Relaxed structures from a DFT study of these cases:
- bulk polar (Pca21) Hf0.5Zr0.5O2; ordered alloy, stress-free
- bulk bcc W; stress-free
- a shorted capacitor of polar (Pca21) Hf0.5Zr0.5O2 (001) between W(110) electrodes; 10 cation planes thick, ordered alloy, bcc W strained to fit the film, abrupt single-domain model

They can include metastable forms, forms that only their symmetry keeps from distorting, and reference structures, such as a clean host or a free molecule. Many lattices were held, and may come from another functional. Learned potentials proposed many of the starting structures, and made any amorphous part.

A periodic stack of film and electrode (30 Hf, 120 O, 55 W and 30 Zr atoms), relaxed in r2SCAN+rVV10 with its third lattice vector free:
235
Lattice="5.2453 0 0 0.0046 15.1053 0 -0.3604 3.6134 36.8107" pbc="T T T"
Hf 5.105 10.018 0.054
O 3.376 0.93 0.634
O 0.755 6.61 0.576
O 3.384 10.987 0.617
O 0.755 1.55 0.735
O 3.438 5.966 0.752
O 0.815 11.618 0.783
O 1.406 8.979 1.088
O 4.016 13.597 1.118
O 1.378 14.09 1.138
O 4.004 3.519 1.161
O 1.359 4.031 1.161
O 4.039 8.605 1.176
Hf 0.161 7.598 2.436
Zr 2.781 15.052 2.44
Hf 0.165 2.603 2.467
Zr 2.79 4.917 2.496
Zr 2.763 10.009 2.453
Hf 0.167 12.702 2.467
O 1.926 6.655 3.115
O 4.54 10.986 3.138
O 4.553 0.912 3.166
O 1.931 1.641 3.165
O 4.563 5.937 3.192
O 1.916 11.699 3.182
O 3.867 3.566 3.724
O 1.217 3.977 3.722
O 3.837 8.621 3.687
O 1.187 8.999 3.659
O 3.849 13.66 3.688
O 1.214 14.062 3.7
Zr 2.449 2.592 5.017
Hf 5.077 4.934 5.008
Zr 2.455 7.627 4.976
Hf 5.07 9.977 4.965
Zr 2.453 12.676 4.998
Hf 5.072 15.014 4.986
O 3.317 10.948 5.647
O 3.308 0.873 5.663
O 0.674 1.612 5.687
O 3.305 5.908 5.651
O 0.685 6.646 5.675
O 0.678 11.68 5.675
O 4.027 8.602 6.226
O 1.382 9.013 6.214
O 4.025 13.638 6.238
O 1.377 14.05 6.239
O 4.019 3.567 6.256
O 1.375 3.977 6.254
Hf 0.165 2.611 7.526
Zr 2.788 4.954 7.531
Hf 0.17 7.65 7.505
Zr 2.792 9.987 7.509
Hf 0.168 12.679 7.511
Zr 2.79 15.02 7.526
O 4.559 0.901 8.205
O 1.934 1.645 8.176
O 4.565 5.941 8.196
O 1.933 6.682 8.174
O 4.56 10.973 8.199
O 1.936 11.712 8.167
O 3.864 3.578 8.778
O 1.22 3.986 8.779
O 3.865 8.609 8.764
O 1.22 9.023 8.762
O 3.866 13.642 8.769
O 1.22 14.052 8.77
Hf 5.073 4.944 10.045
Zr 2.45 7.641 10.047
Hf 5.071 9.973 10.038
Zr 2.453 12.667 10.046
Hf 5.075 15.008 10.041
Zr 2.451 2.602 10.054
O 0.673 1.617 10.722
O 3.303 5.911 10.694
O 0.678 6.654 10.728
O 3.306 10.94 10.7
O 0.676 11.684 10.719
O 3.306 15.975 10.696
O 4.017 3.572 11.301
O 1.373 3.981 11.3
O 4.019 8.602 11.302
O 1.373 9.017 11.301
O 4.02 13.636 11.298
O 1.375 14.045 11.295
Hf 0.163 2.616 12.566
Zr 2.784 4.961 12.576
Hf 0.17 7.654 12.574
Zr 2.792 9.985 12.58
Hf 0.166 12.678 12.565
Zr 2.787 15.02 12.571
O 1.934 1.651 13.213
O 4.566 5.939 13.242
O 1.937 6.69 13.229
O 1.939 11.718 13.214
O 4.564 16.006 13.241
O 4.565 10.967 13.251
O 3.863 3.581 13.823
O 1.217 3.99 13.823
O 3.869 8.607 13.838
O 1.225 9.026 13.844
O 3.864 13.643 13.821
O 1.22 14.054 13.821
Zr 2.448 2.607 15.089
Hf 5.071 4.952 15.091
Zr 2.446 7.648 15.12
Hf 5.066 9.97 15.108
Zr 2.449 12.664 15.096
Hf 5.07 15.008 15.083
O 0.663 1.627 15.746
O 3.292 5.903 15.729
O 3.292 10.929 15.743
O 0.661 11.7 15.746
O 3.298 15.974 15.733
O 0.667 6.671 15.771
O 4.009 3.573 16.348
O 1.371 3.988 16.342
O 4.015 13.635 16.347
O 1.367 14.053 16.345
O 4.011 8.596 16.379
O 1.364 9.029 16.391
Hf 0.165 2.613 17.587
Zr 2.789 4.966 17.617
Hf 0.184 7.654 17.641
Hf 0.169 12.672 17.604
Zr 2.793 15.012 17.607
Zr 2.806 9.994 17.651
O 4.606 5.893 18.23
O 1.976 6.724 18.237
O 4.609 10.923 18.246
O 1.969 11.759 18.204
O 1.938 16.757 18.223
O 4.573 15.994 18.254
O 3.88 3.551 18.885
O 1.236 3.982 18.861
O 3.906 8.582 18.919
O 3.873 13.625 18.872
O 1.222 14.069 18.879
O 1.26 9.045 18.958
Zr 2.436 2.547 20.106
Hf -0.184 4.909 20.092
Zr 2.407 12.714 20.128
Hf 5.038 15.015 20.117
Zr 2.45 7.662 20.176
Hf -0.187 9.984 20.163
O 3.253 10.937 20.622
O 3.313 5.89 20.657
O 0.659 6.681 20.685
O 0.649 11.732 20.672
O 3.239 15.91 20.688
O 0.63 16.724 20.778
O 1.346 3.888 21.387
O 3.975 13.605 21.428
O 3.946 3.598 21.461
O 3.942 8.686 21.464
O 1.268 14.121 21.451
O 1.301 8.966 21.605
Hf 0.124 2.64 22.611
Zr 2.704 4.948 22.613
Hf 0.02 7.515 22.572
Zr 2.756 10.156 22.6
Hf 0.172 12.706 22.618
Zr 2.825 14.849 22.701
O 2.125 12.086 22.936
O 0.765 5.681 23.044
O 4.744 10.829 22.977
O 3.343 6.828 23.072
O 4.124 16.296 23.14
O 1.484 16.375 23.525
W 0.73 5.367 25.043
W 4.897 10.824 25.037
W 2.131 12.304 25.032
W 3.209 6.826 25.089
W 1.337 2.672 25.19
W 3.656 4.018 25.218
W 4.456 13.637 25.22
W 1.544 15.004 25.213
W 4.072 16.385 25.189
W 2.59 9.518 25.35
W 0.269 8.169 25.352
W 2.163 4.73 27.347
W -0.214 3.349 27.366
W 4.54 6.078 27.377
W 1.671 7.417 27.394
W 4.049 8.846 27.408
W 1.185 10.261 27.397
W 3.565 11.596 27.374
W 0.7 12.931 27.351
W 3.071 14.319 27.37
W 0.234 15.712 27.38
W 2.627 17.066 27.39
W 3.574 4.019 29.573
W 0.712 5.383 29.574
W 3.102 6.769 29.569
W 0.238 8.157 29.575
W 2.601 9.527 29.594
W -0.254 10.901 29.593
W 2.151 12.275 29.582
W 4.539 13.645 29.58
W 1.666 15.008 29.593
W 4.051 16.384 29.604
W 1.199 17.757 29.579
W -0.261 3.338 31.829
W 2.126 4.692 31.768
W 4.534 6.081 31.751
W 1.656 7.446 31.766
W 4.03 8.836 31.804
W 1.181 10.216 31.813
W 3.567 11.548 31.824
W 0.705 12.927 31.791
W 3.094 14.307 31.798
W 0.245 15.726 31.823
W 2.617 17.071 31.815
W 3.531 4.103 33.915
W 3.044 6.67 33.851
W 0.28 8.183 33.859
W 4.593 13.656 33.922
W 1.757 14.959 33.86
W 0.62 5.39 34.033
W 2.623 9.431 34.047
W 2.101 12.127 34.03
W 1.175 17.863 34.025
W 4.909 10.754 34.061
W 4.047 16.288 34.077
O 1.003 13.594 35.281
O 3.85 12.329 35.381
O 3 17.811 35.387
O 0.31 6.961 35.545
O 2.92 7.849 35.564
O 0.221 16.988 35.629
Zr 2.039 6.218 36.738
Hf 4.673 8.518 36.73
Zr 2.068 16.271 36.724
Zr 2.167 11.146 36.798
Hf 4.707 18.655 36.764
